Relaxed surfaces of InSe2CdAsMg (R3m)

Miller indices refer to the conventional cell with roughly a = 4.2 Å, c = 30.6 Å. A slab's termination, or an adsorbate's site, needn't be the most stable one. Unless it was free, the lattice is the bulk crystal's, which may come from another functional.

A (11-23) slab (5 As, 5 Cd, 5 In, 5 Mg and 10 Se atoms), relaxed in r2SCAN with the first 10 atoms held:
30
Lattice="7.2579 0 0 -1.2097 10.5595 0 0 0 24.2697" pbc="T T F"
Se 3.629 1.348 10.713
Mg 6.048 2.367 10.919
Se 1.21 4.233 11.297
Cd 3.629 5.474 11.548
As 3.629 8.012 12.062
In 6.048 8.916 12.245
Se 0 0.933 12.767
Mg 2.419 1.951 12.973
Se 4.839 3.817 13.351
Cd 0 5.059 13.602
Se 1.572 4.74 7.388
As 3.477 8.949 7.63
Cd 3.426 6.403 8.021
In 5.695 9.728 8.625
Se -0.074 1.675 8.666
Mg 2.157 2.905 9.122
Cd 0.029 5.755 9.224
Se 4.918 4.58 9.457
As 0.06 8.283 10.033
In 2.454 9.346 10.02
As -0.027 7.602 14.225
In 2.486 8.32 14.391
Se 3.566 0.4 14.77
Mg 5.833 1.57 14.762
Se 1.4 3.508 15.264
Cd 3.563 5.101 15.281
In 5.557 8.359 16.035
Mg 1.627 1.171 16.074
As 3.354 7.239 16.669
Se 6.769 0.271 16.91

A (11-20) slab (5 As, 5 Cd, 5 In, 5 Mg and 10 Se atoms), relaxed in r2SCAN with the first 6 atoms held:
30
Lattice="7.2579 0 0 2.4193 10.3496 0 0 0 22.7607" pbc="T T F"
In 7.258 0.019 11.38
Se 7.258 2.648 11.38
Mg 2.419 3.687 11.38
Se 4.839 5.591 11.38
Cd 7.258 6.858 11.38
As 7.258 9.447 11.38
As 7.054 9.628 6.759
Se 7.457 2.63 7.004
Se 4.841 5.39 7.369
In 6.947 0.16 7.518
Cd 6.811 7.16 7.504
Mg 2.373 3.753 7.807
Mg 6.137 3.735 9.077
In 6.102 10.267 9.144
Se 8.422 5.652 9.224
Cd 3.682 6.803 9.268
As 3.643 9.396 9.264
Se 3.793 2.523 9.45
Se 3.793 2.523 13.311
Se 8.422 5.652 13.537
Cd 3.682 6.803 13.493
As 3.643 9.396 13.497
In 6.102 10.267 13.617
Mg 6.137 3.735 13.683
Mg 2.373 3.753 14.953
In 6.947 0.16 15.243
Cd 6.811 7.16 15.257
Se 4.841 5.39 15.392
Se 7.457 2.63 15.757
As 7.054 9.628 16.002

A (11-23) slab (10 As, 10 Cd, 10 In, 10 Mg and 20 Se atoms), relaxed in r2SCAN with the first 24 atoms held:
60
Lattice="10.6286 0 0 1.6521 14.4215 0 0 0 24.6476" pbc="T T F"
Se 1.753 3.452 10.713
Se 2.579 10.663 10.713
Mg 2.489 0.932 10.919
Mg 3.315 8.143 10.919
Se 4.894 5.527 11.297
Se 5.72 12.738 11.297
Cd 5.852 2.982 11.548
Cd 6.678 10.193 11.548
As 8.373 2.693 12.062
As 9.199 9.904 12.062
In 8.996 0.187 12.245
In 9.822 7.398 12.245
Se 1.753 7.105 12.767
Se 2.579 14.315 12.767
Mg 2.489 4.585 12.973
Mg 3.315 11.796 12.973
Se 4.068 1.969 13.351
Se 4.894 9.18 13.351
Cd 5.852 6.635 13.602
Cd 6.678 13.846 13.602
As 8.373 6.346 14.116
As 9.199 13.557 14.116
In 8.996 3.84 14.299
In 9.822 11.051 14.299
Se 6.188 12.272 7.388
As 9.512 2.753 7.566
As 10.253 9.987 7.595
Cd 7.712 10.26 7.99
Cd 7.13 2.451 8.25
Se 2.694 7.003 8.528
In 10.842 7.67 8.488
In 9.968 0.413 8.575
Se 3.46 14.364 8.588
Se 4.803 2.205 9.118
Mg 4.288 11.988 9.172
Mg 3.397 4.678 9.322
Cd 7.35 13.645 9.255
Se 5.701 9 9.366
As 9.309 6.174 9.948
As 9.905 13.476 9.944
Cd 6.851 6.807 9.986
In 9.832 3.614 10.075
In 10.629 10.912 10.053
Se 0.86 3.496 14.574
Se 1.753 10.5 14.747
Mg 2.485 7.844 15.084
Se 4.036 5.635 15.154
Cd 6.396 10.315 15.233
Se 4.924 12.588 15.181
Mg 1.876 1.263 15.375
Cd 5.188 3.011 15.837
In 8.439 0.741 15.981
In 9.411 7.801 16.025
Mg 2.54 12.477 16.028
As 7.7 3.114 16.489
As 8.604 10.193 16.526
Mg 2.046 4.59 16.559
Se 0.083 0.136 17.026
Se 1.014 7 17.038
Se 3.155 2.412 17.321

A (1 0 -1 10) slab (5 As, 5 Cd, 5 In, 5 Mg and 10 Se atoms), relaxed in r2SCAN with the first 12 atoms held:
30
Lattice="4.1904 0 0 0 15.9198 0 0 0 25.9602" pbc="T T F"
Cd 2.095 7.216 11.517
Se 0 5.473 11.693
As 0 11.657 11.908
In 2.095 13.175 11.994
Se 0 1.722 12.356
Mg 2.095 3.316 12.353
Cd 0 9.973 13.876
Se 2.095 8.231 14.052
As 2.095 14.414 14.268
In 0 0.013 14.354
Se 2.095 4.479 14.715
Mg 0 6.074 14.712
As 0 5.722 6.799
Se 0 11.965 7.517
In 2.095 6.955 7.629
Mg 2.095 13.117 8.262
Cd 0 4.391 9.05
As 2.095 8.809 9.475
Se 2.095 2.705 9.559
In 0 10.333 9.617
Se 2.095 14.986 9.942
Mg 0 0.813 10
In 2.095 2.581 16.348
Se 0 10.846 16.348
Cd 2.095 12.535 16.264
Mg 2.095 8.265 16.7
As 0 1.215 16.818
Se 0 6.923 17.147
Cd 0 14.91 18.228
Se 2.095 13.591 18.755

A (11-26) slab (6 As, 6 Cd, 6 In, 6 Mg and 12 Se atoms), relaxed in r2SCAN with the first 13 atoms held:
36
Lattice="7.2579 0 0 2.4193 11.1657 0 0 0 26.7843" pbc="T T F"
Se 3.629 0.096 11.436
Mg 6.048 1.059 11.826
As 7.258 7.184 12.046
In 2.419 8.039 12.392
Se 1.21 2.824 12.541
Cd 3.629 3.998 13.016
Se 2.419 10.475 13.378
Mg 2.419 0.272 13.768
As 3.629 6.398 13.988
In 6.048 7.252 14.334
Se 4.839 2.038 14.483
Cd 7.258 3.211 14.958
Se 6.048 9.689 15.32
As 7.082 9.048 7.854
Cd 7.775 6.664 8.189
Se 1.257 4.315 8.68
In 9.329 9.733 8.924
Se 7.208 1.027 9.381
Cd 3.373 5.536 9.659
As 3.677 8.045 10.028
Mg 2.19 1.893 10.332
In 6.145 8.867 10.364
Se 4.748 3.554 10.588
Cd 7.174 4.735 11.087
Mg 8.44 10.931 15.824
As 7.276 5.618 15.973
Se 1.315 1.246 16.116
In 2.493 6.401 16.41
Cd 3.529 2.629 16.911
Se 2.546 8.976 17.153
Mg 4.937 10.144 17.57
In 5.596 5.997 17.936
Se 4.69 0.513 18.16
As 3.367 4.816 18.307
Mg 7.843 9.345 18.626
Se 5.782 8.169 19.298

A (10-17) slab (5 As, 5 Cd, 5 In, 5 Mg and 10 Se atoms), relaxed in r2SCAN with the first 12 atoms held:
30
Lattice="4.1904 0 0 -2.0952 13.3721 0 0 0 28.5666" pbc="T T F"
In 2.095 2.313 11.663
Se 0 6.646 12.807
Se 0 10.455 12.816
Cd 2.095 12.202 12.95
Mg 2.095 8.215 13.086
As 2.095 3.132 14.12
In 0 4.611 14.472
Se 2.095 8.944 15.616
Se 2.095 12.753 15.625
Cd 2.095 1.127 15.759
Mg 0 10.513 15.895
As 0 5.429 16.928
Se 0 1.869 7.136
As 0 11.639 8.048
Mg 2.095 2.821 8.061
In 2.095 13.067 8.727
Cd 0 9.906 9.927
Se 2.095 4.467 10.01
Mg 0 6.18 10.314
Se 2.095 8.139 10.279
As 0 0.8 11.223
In 2.095 6.919 17.277
Mg 2.095 13.07 18.21
Se 2.095 1.557 18.431
Se 0 11.396 18.528
Cd 0 3.435 18.653
In 0 9.116 19.61
As 2.095 7.706 19.918
Cd 2.095 5.295 20.952
Se 0 3.852 21.281
